Relaxed structures from a DFT study of these cases:
- an S vacancy with added 2 F near the interface of amorphous SiO2 on monolayer MoS2
- an S vacancy near the interface of amorphous SiO2 on monolayer MoS2

They can include metastable forms and reference structures, such as a clean host or a free molecule. Learned potentials proposed many of the starting structures, and made any amorphous part.

A periodic cell (F2H8Mo16O86S31Si41, charge -2), relaxed in r2SCAN+rVV10:
184
Lattice="12.6898 0 0 0 10.9897 0 0 0 22.2049" pbc="T T T"
S 0.675 5.631 1.308
S 3.951 5.62 1.296
S 0.71 0.117 1.408
S 3.911 0.113 1.395
S 7.081 0.1 1.424
S 10.245 0.097 1.429
S 2.31 2.838 1.374
S 5.471 2.796 1.413
S 8.669 2.818 1.44
S 11.858 2.801 1.425
S 7.091 5.571 1.401
S 10.252 5.57 1.417
S 2.325 8.342 1.402
S 11.808 8.342 1.397
S 5.513 8.351 1.378
S 8.669 8.35 1.415
Mo 2.313 4.737 2.749
Mo 5.47 4.665 2.918
Mo 11.859 4.671 2.936
Mo 0.717 7.415 2.924
Mo 3.927 7.415 2.911
Mo 7.076 7.417 2.947
Mo 2.313 10.173 2.939
Mo 0.786 1.918 2.978
Mo 3.85 1.919 2.962
Mo 7.061 1.915 2.99
Mo 10.268 1.913 2.997
Mo 8.67 4.662 2.973
Mo 10.247 7.41 2.963
Mo 5.492 10.156 2.96
Mo 8.658 10.164 2.982
Mo 11.829 10.152 2.97
F 2.325 2.377 4.395
S 3.839 5.525 4.431
S 0.736 0.081 4.516
S 3.891 0.092 4.485
S 7.059 0.082 4.541
S 10.249 0.071 4.531
S 8.664 2.835 4.541
S 5.426 2.859 4.514
S 11.902 2.862 4.515
S 0.804 5.526 4.452
S 7.05 5.575 4.496
S 10.271 5.571 4.513
S 2.326 8.319 4.475
S 5.483 8.31 4.505
S 8.652 8.315 4.521
S 11.844 8.304 4.522
O 10.955 1.453 7.075
H 11.705 6.672 7.08
O 4.501 10.056 7.215
H 3.72 10.634 7.248
H 10.883 0.539 7.364
F 2.191 0.891 7.644
H 10.118 8.38 7.63
O 10.944 3.983 7.653
O 9.575 9.185 7.673
O 0.583 2.697 7.804
O 11.029 6.663 7.766
Si 11.672 2.572 8
O 7.035 9.817 7.997
Si 5.517 10.163 8.457
Si 10.867 5.276 8.623
Si 8.325 9.129 8.696
Si 1.679 1.971 8.835
O 5.408 0.643 9.123
O 3.264 2.33 9.142
O 8.027 7.612 9.163
O 9.387 5.363 9.281
O 11.38 2.209 9.579
O 6.696 5.441 9.591
O 5.18 9.043 9.586
O 0.903 0.747 9.679
O 5.687 3.143 9.712
O 12.027 5.123 9.726
Si 4.656 1.907 9.783
Si 8.105 6.17 9.844
O 8.654 9.94 10.057
O 1.221 3.218 10.177
Si 12.178 1.048 10.381
O 4.199 5.23 10.391
O 1.702 5.849 10.412
O 11.17 10.746 10.365
Si 5.654 4.566 10.452
Si 0.628 4.627 10.588
O 3.474 7.672 11.001
Si 4.439 8.939 10.997
Si 9.679 10.735 10.986
O 9.114 1.269 11.137
Si 3.097 6.121 11.139
O 3.513 10.236 11.273
O 4.47 1.656 11.383
O 8.202 6.148 11.469
O 12.457 1.371 11.956
O 10.644 5.959 11.988
O 5.968 4.453 12.059
O 9.185 3.678 12.204
O 0.217 4.799 12.206
O 5.573 8.853 12.173
Si 3.763 0.512 12.254
Si 8.652 2.159 12.399
Si 9.223 5.301 12.377
O 7.032 2.164 12.507
O 0.804 9.965 12.542
O 9.708 10.078 12.484
O 3.018 5.798 12.744
O 2.356 1.071 12.807
Si 12.01 5.985 12.846
O 0.005 7.456 12.767
Si 0.819 0.577 12.877
Si 6.145 3.325 13.196
O 4.746 10.979 13.447
Si 0.771 8.667 13.5
Si 5.837 9.776 13.482
O 7.33 10.367 13.546
O 9.144 1.321 13.728
O 2.285 8.137 13.812
Si 8.901 10.69 13.757
O 4.76 2.808 13.873
O 8.966 5.59 13.939
Si 2.788 6.618 14.112
O 0.321 0.784 14.399
O 11.537 5.846 14.407
O 7.004 3.88 14.471
O 5.664 8.871 14.801
O 4.204 6.659 14.92
O 0.093 9.184 14.907
O 1.646 5.946 15.073
Si 10.056 5.976 15.06
O 9.435 10.037 15.126
Si 4.188 2.852 15.389
O 2.908 3.799 15.431
O 9.541 7.43 15.549
Si 0.329 10.658 15.564
Si 4.916 7.83 15.769
O 3.751 1.385 15.89
Si 6.892 3.652 16.067
Si 1.879 4.781 16.175
Si 9.325 8.87 16.237
O 10.064 4.93 16.294
O 1.772 10.665 16.29
O 5.32 3.451 16.39
O 7.697 2.308 16.529
O 11.922 0.144 16.611
O 0.591 3.891 16.643
O 3.786 8.631 16.609
O 6.01 7.271 16.844
O 7.535 4.879 16.915
Si 2.757 0.745 16.987
O 7.889 9.056 17
O 10.524 8.972 17.291
Si 9.046 4.857 17.547
O 2.506 5.412 17.54
O 9.721 1.031 17.634
O 1.919 1.892 17.749
Si 11.274 0.758 17.946
Si 8.518 2.059 17.917
Si 6.748 8.293 17.887
Si 0.708 2.948 17.985
O 3.642 10.901 18.049
Si 3.917 9.306 18.078
O 12.046 2.135 18.322
O 9.184 3.474 18.37
O 9.398 6.104 18.48
O 5.504 9.175 18.498
O 0.028 8.418 18.615
Si 11.219 9.036 18.744
H 6.864 0.908 18.94
O 2.79 8.606 18.998
O 7.553 1.554 19.107
Si 2.151 5.198 19.125
O 11.365 10.621 19.116
O 1.11 3.937 19.202
O 7.524 7.711 19.176
Si 8.99 7.156 19.64
Si 1.331 8.117 19.557
O 1.425 6.508 19.724
O 10.196 8.251 19.735
O 3.539 4.896 19.888
H 3.594 5.021 20.842
O 0.973 8.896 20.912
O 8.874 6.46 21.073
H 8.036 6.178 21.456
H 1.545 8.798 21.691

A periodic cell (F2H8Mo16O86S31Si41, charge -2), relaxed in r2SCAN+rVV10:
184
Lattice="12.6898 0 0 0 10.9897 0 0 0 22.2049" pbc="T T T"
S 5.316 2.885 1.35
S 3.661 0.049 1.359
S 6.842 0.106 1.439
S 2.06 2.875 1.439
S 8.443 2.878 1.447
S 6.837 5.61 1.45
S 10.016 0.129 1.478
S 0.469 0.169 1.494
S 11.608 2.867 1.481
S 0.508 5.621 1.498
S 3.606 5.592 1.477
S 10.025 5.621 1.491
S 5.229 8.32 1.451
S 2.073 8.352 1.511
S 8.425 8.361 1.482
S 11.594 8.39 1.5
Mo 3.722 1.929 2.791
Mo 0.508 2.01 3.047
Mo 6.835 1.958 2.971
Mo 9.994 1.961 3.029
Mo 5.244 4.669 2.977
Mo 8.419 4.7 3.018
Mo 11.593 4.711 3.037
Mo 3.654 7.423 3.038
Mo 6.821 7.434 3.01
Mo 10.008 7.454 3.046
Mo 2.087 10.22 3.007
Mo 5.234 10.176 2.973
Mo 8.416 10.202 3.016
Mo 2.044 4.644 3.053
Mo 0.481 7.464 3.053
Mo 11.588 10.227 3.057
S 6.799 0.128 4.541
S 3.655 0.23 4.477
S 5.158 2.833 4.497
F 1.671 3.091 4.485
S 9.975 0.135 4.593
S 0.534 0.171 4.592
S 8.385 2.869 4.573
S 11.581 2.887 4.57
S 3.662 5.547 4.579
S 0.485 5.624 4.602
S 6.805 5.597 4.557
S 9.993 5.615 4.594
S 2.089 8.394 4.59
S 5.239 8.367 4.568
S 8.392 8.365 4.574
S 11.586 8.386 4.611
H 12.098 0.802 6.713
O 4.571 10.062 7.011
H 11.888 6.602 7.124
O 11.431 1.302 7.203
H 3.292 10.507 7.152
F 2.322 10.854 7.26
O 9.608 8.964 7.546
H 10.2 8.198 7.601
O 11.123 3.929 7.724
O 11.2 6.601 7.8
O 7.123 9.729 7.891
O 0.858 2.762 7.979
Si 11.922 2.563 8.069
Si 5.549 10.08 8.215
Si 8.392 9.045 8.596
Si 10.993 5.241 8.673
O 5.542 0.539 9.025
O 3.316 2.098 8.982
Si 1.751 2.269 9.25
O 8.074 7.567 9.201
O 9.505 5.342 9.302
O 5.192 8.966 9.384
Si 4.765 1.777 9.646
O 5.686 3.097 9.552
O 6.792 5.349 9.564
O 11.575 2.257 9.653
O 1.075 0.873 9.799
O 12.156 5.106 9.798
Si 8.179 6.119 9.845
O 8.799 9.921 9.904
O 4.24 5.154 10.35
O 11.292 10.733 10.349
Si 12.275 1.023 10.437
O 1.485 3.404 10.424
Si 5.702 4.478 10.368
O 1.804 6.006 10.52
Si 0.738 4.803 10.739
Si 4.636 8.95 10.863
Si 9.759 10.703 10.888
O 9.203 1.242 11.063
O 3.785 7.623 11.116
Si 3.268 6.125 11.184
O 3.631 10.183 11.195
O 4.56 1.614 11.26
O 8.256 6.082 11.473
O 5.872 9.017 11.939
O 12.542 1.347 12.014
O 6.017 4.33 11.971
O 10.699 5.935 12.043
Si 3.88 0.468 12.159
O 9.271 3.638 12.174
Si 8.752 2.113 12.347
O 0.308 4.898 12.327
Si 9.277 5.254 12.393
O 9.753 10.027 12.379
O 7.133 2.094 12.492
O 0.91 9.963 12.555
O 2.482 1.062 12.703
O 3.165 5.745 12.776
O 12.672 7.517 12.821
Si 0.961 0.568 12.891
Si 12.026 6.042 12.949
Si 6.199 3.243 13.144
Si 5.987 9.784 13.357
O 4.859 10.957 13.364
Si 0.848 8.674 13.523
O 7.449 10.394 13.602
O 9.306 1.287 13.654
Si 9.036 10.661 13.693
O 4.805 2.723 13.808
O 2.346 8.088 13.782
O 9.007 5.511 13.959
Si 2.863 6.584 14.123
O 0.568 0.794 14.437
O 7.015 3.845 14.425
O 11.547 5.885 14.496
O 5.74 8.746 14.561
O 0.202 9.204 14.932
O 1.681 5.923 15.043
O 4.232 6.646 14.998
O 9.638 9.985 15.02
Si 10.043 5.948 15.112
Si 4.203 2.793 15.315
O 2.957 3.788 15.344
O 9.483 7.394 15.569
Si 0.411 10.673 15.598
Si 5.02 7.873 15.691
O 3.691 1.349 15.818
Si 6.908 3.591 16.02
Si 1.928 4.743 16.128
Si 9.413 8.886 16.178
O 5.338 3.353 16.334
O 10.056 4.91 16.35
O 11.901 0.197 16.506
O 7.732 2.25 16.455
O 3.963 8.805 16.495
O 1.76 10.651 16.481
O 0.632 3.862 16.583
O 6.133 7.37 16.773
O 7.522 4.814 16.899
O 7.975 9.205 16.891
Si 2.788 0.778 17.03
O 10.63 8.927 17.218
O 2.562 5.356 17.496
O 9.733 0.975 17.625
Si 9.013 4.788 17.586
O 1.986 1.956 17.782
Si 6.87 8.411 17.801
Si 11.302 0.752 17.89
Si 8.498 1.973 17.87
Si 0.723 2.966 17.959
Si 4.044 9.39 18.009
O 3.751 10.983 18.061
O 12.069 2.131 18.27
O 9.138 3.383 18.369
O 5.627 9.272 18.438
O 0.159 8.422 18.537
O 9.367 5.981 18.581
Si 11.339 9.011 18.667
H 6.771 0.826 18.788
O 2.917 8.619 18.87
O 7.495 1.418 19.002
O 11.463 10.598 19.033
Si 2.195 5.178 19.083
O 7.686 7.846 19.058
O 1.063 3.995 19.16
Si 1.472 8.142 19.478
Si 9.063 7.18 19.617
O 1.57 6.539 19.678
O 10.337 8.205 19.659
O 3.557 4.773 19.842
H 3.603 4.838 20.801
O 1.13 8.942 20.825
O 8.797 6.545 21.056
H 1.603 8.772 21.657
H 8.678 7.131 21.818

A periodic cell (F2H8Mo16O86S31Si41, charge -1, net moment 1 μB), relaxed in r2SCAN+rVV10:
184
Lattice="12.6898 0 0 0 10.9897 0 0 0 22.2049" pbc="T T T"
S 7.016 0.147 1.433
S 5.458 2.916 1.439
S 8.638 2.915 1.417
S 7.056 5.668 1.425
S 8.637 8.401 1.442
S 10.216 0.142 1.455
S 3.831 0.184 1.5
S 10.263 5.637 1.485
S 0.702 5.666 1.523
S 3.854 5.666 1.487
S 5.437 8.423 1.453
S 11.799 8.378 1.5
S 0.673 0.208 1.595
S 11.85 2.88 1.566
S 2.258 8.43 1.558
S 2.201 2.89 1.716
Mo 7.06 1.992 2.974
Mo 10.164 1.987 3.01
Mo 8.631 4.745 2.993
Mo 5.505 4.755 2.994
Mo 3.885 7.508 3.035
Mo 7.049 7.495 2.988
Mo 10.196 7.474 3.028
Mo 5.432 10.249 3.022
Mo 8.603 10.225 2.993
Mo 3.968 1.992 3.055
Mo 11.794 4.743 3.091
Mo 2.273 4.836 3.098
Mo 0.667 7.468 3.092
Mo 2.268 10.25 3.114
Mo 11.757 10.187 3.06
Mo 0.584 1.939 3.295
F 3.008 3.304 4.325
S 7.035 0.171 4.548
S 8.596 2.914 4.55
S 10.144 0.144 4.564
S 3.872 0.202 4.628
S 5.569 2.92 4.56
S 11.593 2.932 4.621
S 3.936 5.722 4.585
S 7.061 5.671 4.551
S 10.168 5.658 4.596
S 2.293 8.386 4.629
S 5.483 8.415 4.554
S 8.601 8.406 4.56
S 11.746 8.365 4.624
S 0.676 5.638 4.686
S 0.602 10.987 4.668
F 1.275 2.364 5.137
H 4.92 8.992 6.629
H 10.613 0.812 7.12
O 11.473 1.24 7.145
H 11.764 6.524 7.086
O 4.634 9.517 7.389
O 11.022 3.883 7.705
H 10.299 8.278 7.681
O 9.736 9.068 7.719
O 11.12 6.558 7.804
O 0.742 2.753 7.998
O 7.244 9.794 8
Si 11.817 2.517 8.056
Si 5.707 10.037 8.46
Si 10.9 5.188 8.663
Si 8.476 9.021 8.719
O 5.39 0.604 8.771
O 3.191 2.094 8.937
O 8.078 7.509 9.133
Si 1.637 2.293 9.269
O 9.407 5.253 9.28
O 5.596 3.086 9.494
O 6.681 5.367 9.521
Si 4.656 1.784 9.564
O 11.455 2.185 9.632
O 0.999 0.868 9.799
O 12.047 5.048 9.801
Si 8.105 6.066 9.816
O 5.574 9.225 9.855
O 8.795 9.779 10.114
Si 5.604 4.468 10.316
O 4.116 5.084 10.293
O 11.259 10.683 10.438
Si 12.201 1.008 10.458
O 1.395 3.403 10.453
O 1.696 6.001 10.477
Si 0.637 4.805 10.747
O 3.722 7.602 10.739
Si 9.753 10.643 11.045
O 9.17 1.178 11.14
Si 3.185 6.139 11.073
Si 4.582 8.898 11.062
O 4.504 1.507 11.158
O 3.531 10.105 11.304
O 8.18 6.033 11.439
O 5.931 4.327 11.91
O 12.481 1.411 12.012
O 10.625 5.939 12.026
Si 3.808 0.461 12.163
O 9.212 3.612 12.194
O 0.238 4.936 12.335
O 7.044 2.092 12.426
Si 8.668 2.094 12.379
Si 9.212 5.236 12.382
O 5.506 8.7 12.389
O 0.812 10.025 12.529
O 9.772 10.032 12.557
O 2.42 1.102 12.677
O 3.175 5.904 12.69
O 12.601 7.559 12.779
Si 0.893 0.622 12.893
Si 11.949 6.088 12.938
Si 6.121 3.245 13.087
O 4.807 0.025 13.371
Si 0.761 8.727 13.486
O 7.349 10.3 13.525
Si 5.834 9.77 13.565
O 9.13 1.286 13.73
O 4.717 2.733 13.73
O 2.28 8.181 13.725
Si 8.905 10.655 13.79
O 8.932 5.531 13.937
Si 2.836 6.69 14.062
O 0.508 0.835 14.44
O 6.942 3.838 14.364
O 11.464 5.965 14.485
O 1.654 5.975 14.941
O 4.2 6.782 14.947
O 0.116 9.238 14.9
O 5.62 9.038 14.979
Si 9.955 5.995 15.093
Si 4.115 2.803 15.239
O 2.882 3.813 15.249
O 9.394 10.038 15.183
O 9.358 7.426 15.549
Si 0.32 10.698 15.587
O 3.599 1.358 15.74
Si 4.88 7.918 15.874
Si 6.825 3.612 15.965
Si 1.862 4.783 16.027
O 5.251 3.361 16.261
O 9.975 4.95 16.324
Si 9.286 8.862 16.281
O 7.662 2.297 16.441
O 11.785 0.195 16.479
O 0.564 3.902 16.488
O 1.664 10.676 16.48
O 3.725 8.664 16.73
O 7.419 4.862 16.816
O 5.979 7.35 16.939
Si 2.718 0.804 16.977
O 7.903 9.102 17.117
O 10.572 8.891 17.237
O 2.495 5.396 17.392
Si 8.897 4.872 17.531
O 9.651 1.06 17.635
O 1.944 2.017 17.709
Si 11.216 0.783 17.865
Si 8.418 2.059 17.871
Si 0.659 3.008 17.867
O 3.693 0.05 18.016
Si 6.724 8.372 17.985
Si 3.905 9.437 18.149
O 12.024 2.152 18.201
O 9.016 3.493 18.363
O 9.2 6.134 18.46
O 5.495 9.299 18.554
O 0.041 8.441 18.654
Si 11.221 9.031 18.712
H 6.86 0.754 18.864
O 7.398 1.536 19.006
Si 2.152 5.204 18.988
O 11.347 10.634 19.019
O 1.008 4.035 19.068
O 2.768 8.846 19.124
O 7.464 7.797 19.297
O 1.594 6.57 19.604
Si 1.354 8.166 19.592
Si 8.939 7.19 19.662
O 10.174 8.258 19.69
H 3.84 3.938 19.77
O 3.479 4.824 19.823
O 0.911 8.769 21.009
O 8.906 6.483 21.094
H 8.084 6.183 21.499
H 1.498 8.701 21.779

A periodic cell (F2H8Mo16O86S31Si41, charge -1, net moment 1 μB), relaxed in r2SCAN+rVV10:
184
Lattice="12.6898 0 0 0 10.9897 0 0 0 22.2049" pbc="T T T"
S 7.025 0.148 1.434
S 5.468 2.917 1.44
S 8.648 2.917 1.417
S 7.065 5.669 1.426
S 8.647 8.403 1.442
S 10.226 0.143 1.455
S 3.841 0.186 1.501
S 10.272 5.638 1.485
S 0.712 5.667 1.523
S 3.864 5.667 1.487
S 5.447 8.424 1.453
S 11.809 8.38 1.501
S 0.682 0.209 1.596
S 11.859 2.881 1.567
S 2.267 8.432 1.558
S 2.211 2.891 1.717
Mo 7.07 1.994 2.975
Mo 10.174 1.988 3.011
Mo 8.64 4.746 2.994
Mo 5.514 4.756 2.995
Mo 3.895 7.51 3.035
Mo 7.059 7.496 2.989
Mo 10.205 7.475 3.029
Mo 8.613 10.226 2.993
Mo 5.441 10.251 3.022
Mo 3.978 1.993 3.055
Mo 11.804 4.744 3.091
Mo 2.284 4.838 3.099
Mo 0.677 7.469 3.093
Mo 11.767 10.189 3.061
Mo 2.277 10.251 3.114
Mo 0.593 1.94 3.295
F 3.018 3.306 4.325
S 7.045 0.172 4.549
S 10.153 0.145 4.564
S 3.882 0.203 4.629
S 5.579 2.922 4.56
S 8.606 2.916 4.551
S 11.602 2.933 4.622
S 3.946 5.723 4.586
S 7.071 5.673 4.552
S 10.178 5.659 4.596
S 2.303 8.388 4.629
S 5.492 8.417 4.555
S 8.61 8.408 4.561
S 11.755 8.366 4.625
S 0.612 -0.001 4.669
S 0.686 5.639 4.686
F 1.285 2.365 5.137
H 4.919 8.985 6.631
H 10.603 0.822 7.114
O 11.466 1.244 7.146
H 11.761 6.531 7.089
O 4.63 9.508 7.392
O 11.017 3.888 7.706
H 10.292 8.275 7.682
O 9.73 9.066 7.718
O 11.114 6.563 7.805
O 0.737 2.757 7.997
O 7.239 9.796 8
Si 11.812 2.521 8.056
Si 5.702 10.038 8.46
Si 10.895 5.192 8.663
Si 8.471 9.022 8.719
O 5.382 0.605 8.764
O 3.186 2.097 8.935
O 8.07 7.511 9.135
Si 1.633 2.296 9.268
O 9.402 5.256 9.281
O 5.593 3.085 9.494
O 6.676 5.367 9.521
Si 4.651 1.784 9.561
O 11.451 2.189 9.632
O 0.995 0.872 9.798
O 12.043 5.053 9.801
Si 8.1 6.068 9.817
O 5.573 9.233 9.86
O 8.792 9.781 10.113
Si 5.599 4.468 10.316
O 4.11 5.081 10.293
O 11.255 10.686 10.437
Si 12.197 1.011 10.458
O 1.391 3.406 10.451
O 1.693 6.005 10.478
Si 0.633 4.809 10.746
O 3.725 7.6 10.735
Si 9.749 10.645 11.044
O 9.165 1.18 11.139
Si 3.183 6.14 11.072
Si 4.58 8.898 11.064
O 4.5 1.503 11.154
O 3.524 10.101 11.307
O 8.175 6.034 11.44
O 5.927 4.327 11.909
O 12.477 1.414 12.012
O 10.62 5.94 12.027
Si 3.803 0.459 12.162
O 9.206 3.613 12.195
O 0.234 4.939 12.334
O 7.039 2.092 12.426
Si 8.664 2.095 12.379
Si 9.207 5.237 12.383
O 5.502 8.699 12.391
O 0.806 10.027 12.529
O 9.768 10.034 12.556
O 2.416 1.103 12.676
O 3.172 5.907 12.69
O 12.595 7.561 12.779
Si 0.889 0.624 12.892
Si 11.944 6.09 12.938
Si 6.117 3.245 13.087
O 4.804 0.026 13.37
Si 0.756 8.729 13.486
O 7.345 10.301 13.525
Si 5.83 9.771 13.566
O 9.126 1.287 13.73
O 4.713 2.733 13.729
O 2.275 8.183 13.724
Si 8.901 10.655 13.79
O 8.927 5.532 13.938
Si 2.832 6.692 14.062
O 0.505 0.836 14.44
O 6.938 3.838 14.364
O 11.46 5.965 14.485
O 1.651 5.976 14.941
O 4.196 6.785 14.947
O 0.112 9.24 14.9
O 5.616 9.041 14.98
Si 9.951 5.996 15.094
Si 4.111 2.804 15.239
O 2.878 3.814 15.248
O 9.391 10.038 15.182
O 9.355 7.427 15.55
Si 0.316 10.7 15.587
O 3.595 1.359 15.74
Si 4.876 7.921 15.875
Si 6.821 3.613 15.965
Si 1.859 4.785 16.027
O 5.247 3.362 16.261
O 9.971 4.95 16.324
Si 9.283 8.863 16.281
O 7.657 2.298 16.441
O 11.781 0.198 16.478
O 0.56 3.904 16.488
O 1.659 10.678 16.482
O 3.721 8.666 16.731
O 7.414 4.863 16.816
O 5.976 7.352 16.94
Si 2.713 0.806 16.978
O 7.901 9.103 17.118
O 10.57 8.892 17.237
O 2.491 5.398 17.392
Si 8.892 4.873 17.532
O 9.647 1.062 17.636
O 1.94 2.019 17.709
Si 11.212 0.785 17.865
Si 8.413 2.061 17.871
Si 0.655 3.01 17.867
O 3.689 0.053 18.016
Si 6.721 8.374 17.985
Si 3.902 9.44 18.149
O 12.02 2.155 18.201
O 9.01 3.494 18.364
O 9.196 6.135 18.46
O 5.492 9.302 18.554
O 0.039 8.443 18.655
Si 11.218 9.033 18.711
H 6.855 0.754 18.864
O 7.393 1.537 19.006
Si 2.148 5.205 18.988
O 11.344 10.636 19.018
O 1.004 4.037 19.068
O 2.766 8.849 19.125
O 7.46 7.799 19.298
O 1.592 6.572 19.604
Si 1.351 8.168 19.593
Si 8.935 7.192 19.662
O 10.17 8.26 19.689
H 3.836 3.939 19.769
O 3.475 4.825 19.823
O 0.91 8.769 21.011
O 8.905 6.485 21.095
H 8.084 6.184 21.501
H 1.498 8.703 21.78

A periodic cell (F2H8Mo16O86S31Si41, charge -1, net moment 1 μB), relaxed in r2SCAN+rVV10:
184
Lattice="12.6898 0 0 0 10.9897 0 0 0 22.2049" pbc="T T T"
S 3.186 2.705 1.536
S 1.567 10.879 1.542
S 6.328 2.69 1.592
S 9.497 2.672 1.595
S 12.67 2.687 1.594
S 1.52 5.441 1.613
S 4.717 5.438 1.608
S 7.904 5.439 1.594
S 11.097 5.445 1.599
S 3.145 8.154 1.63
S 6.305 8.181 1.612
S 9.489 8.208 1.611
S 12.658 8.186 1.615
S 4.726 10.919 1.597
S 7.894 10.935 1.609
S 11.054 10.962 1.605
Mo 1.619 1.732 3.022
Mo 4.73 1.78 3.133
Mo 9.502 4.516 3.143
Mo 7.902 1.78 3.162
Mo 11.073 1.8 3.153
Mo 3.12 4.51 3.15
Mo 6.312 4.516 3.152
Mo 12.634 4.515 3.157
Mo 1.546 7.26 3.184
Mo 4.722 7.256 3.176
Mo 7.91 7.271 3.153
Mo 11.067 7.275 3.164
Mo 3.132 10.003 3.151
Mo 6.309 10.02 3.163
Mo 9.483 10.03 3.169
Mo 12.653 10.038 3.15
F 12.423 2.844 4.444
S 1.536 -0.001 4.683
S 3.087 2.666 4.675
S 6.302 2.69 4.711
S 9.502 2.695 4.715
S 1.529 5.398 4.724
S 4.713 5.413 4.715
S 7.911 5.43 4.703
S 11.069 5.437 4.713
S 3.132 8.186 4.736
S 6.324 8.174 4.705
S 9.482 8.19 4.722
S 12.647 8.21 4.722
S 4.711 10.946 4.7
S 7.89 10.942 4.724
S 11.076 10.962 4.699
O 12.104 1.601 6.889
H 5.732 8.671 6.971
H 12.279 0.625 7.086
F 12.525 10.212 7.399
O 5.494 9.466 7.458
O 11.912 4.093 7.628
H 11.564 9.612 7.579
O 12.029 6.707 7.729
H 11.47 7.53 7.748
O 10.618 8.915 7.719
Si 12.633 2.684 7.922
O 1.59 2.863 7.884
O 8.107 9.843 7.969
Si 6.59 10.1 8.462
O 6.189 0.673 8.61
Si 11.76 5.395 8.588
Si 9.366 9.06 8.673
O 4.031 2.212 8.825
O 8.834 7.594 9.144
Si 2.473 2.414 9.168
O 10.256 5.358 9.236
O 6.452 3.117 9.432
Si 5.479 1.837 9.455
O 12.309 2.261 9.491
O 7.533 5.402 9.46
O 1.862 0.984 9.707
O 0.205 5.197 9.749
Si 8.943 6.135 9.776
O 6.498 9.433 9.936
O 9.674 9.85 10.06
Si 6.453 4.506 10.245
O 4.956 5.104 10.219
Si 0.362 1.11 10.347
O 2.24 3.53 10.347
O 2.574 6.123 10.413
O 12.125 10.778 10.401
O 4.704 7.633 10.613
Si 1.492 4.936 10.659
O 5.314 1.504 11.035
Si 4.073 6.212 10.984
Si 10.618 10.718 10.991
O 10.023 1.25 11.098
Si 5.461 8.959 11.054
O 4.336 10.1 11.31
O 9.001 6.077 11.406
O 6.77 4.379 11.841
O 0.65 1.533 11.906
O 11.457 6.001 11.982
Si 4.631 0.499 12.09
O 10.053 3.673 12.17
Si 9.514 2.154 12.335
O 1.108 5.05 12.26
Si 10.048 5.297 12.34
O 7.887 2.149 12.382
O 6.324 8.736 12.418
O 1.624 10.122 12.453
O 10.617 10.104 12.509
O 3.262 1.168 12.62
O 4.062 6.013 12.61
O 0.719 7.657 12.71
Si 1.718 0.722 12.802
Si 0.101 6.171 12.869
Si 6.97 3.313 13.025
O 5.663 0.118 13.293
Si 1.582 8.821 13.401
Si 6.662 9.853 13.547
O 8.19 10.344 13.514
O 3.101 8.269 13.64
O 9.962 1.348 13.693
O 5.566 2.811 13.672
Si 9.749 10.715 13.742
O 9.785 5.595 13.903
Si 3.679 6.787 13.974
O 7.785 3.927 14.299
O 1.317 0.933 14.353
O 12.323 6.042 14.428
O 2.501 6.048 14.841
O 0.952 9.329 14.825
O 5.025 6.891 14.889
Si 10.817 6.069 15.042
O 6.398 9.184 14.99
O 10.249 10.108 15.141
Si 4.969 2.889 15.179
O 3.72 3.879 15.187
O 10.211 7.495 15.51
Si 1.162 10.792 15.498
O 4.482 1.442 15.699
Si 5.687 8.013 15.842
Si 7.671 3.713 15.898
Si 2.697 4.866 15.935
O 6.095 3.476 16.201
Si 10.134 8.932 16.233
O 10.845 5.043 16.295
O 12.646 0.267 16.428
O 8.496 2.39 16.378
O 1.401 3.985 16.408
O 2.521 10.767 16.374
O 4.523 8.699 16.739
O 8.278 4.955 16.756
Si 3.566 0.883 16.905
O 6.806 7.435 16.887
O 8.751 9.168 17.08
O 11.419 8.957 17.199
O 3.321 5.496 17.301
Si 9.75 4.955 17.483
O 10.497 1.151 17.553
O 2.781 2.094 17.631
Si 12.059 0.872 17.795
Si 9.258 2.141 17.798
Si 1.502 3.091 17.785
Si 7.554 8.449 17.933
O 4.516 0.123 17.966
O 0.176 2.241 18.135
Si 4.727 9.514 18.128
O 9.852 3.57 18.31
O 10.042 6.197 18.45
O 6.325 9.376 18.515
O 0.864 8.532 18.702
Si 12.046 9.126 18.674
H 7.676 0.843 18.75
O 8.245 1.596 18.931
Si 2.993 5.294 18.893
O 1.855 4.12 18.985
O 12.169 10.731 18.966
O 3.588 8.963 19.133
O 8.289 7.863 19.25
H 4.816 4.125 19.472
O 2.424 6.641 19.545
Si 9.768 7.277 19.625
Si 2.205 8.238 19.599
O 4.336 4.921 19.711
O 10.994 8.358 19.66
O 9.749 6.614 21.088
O 1.951 8.79 21.091
H 8.954 6.19 21.425
H 1.207 8.465 21.61
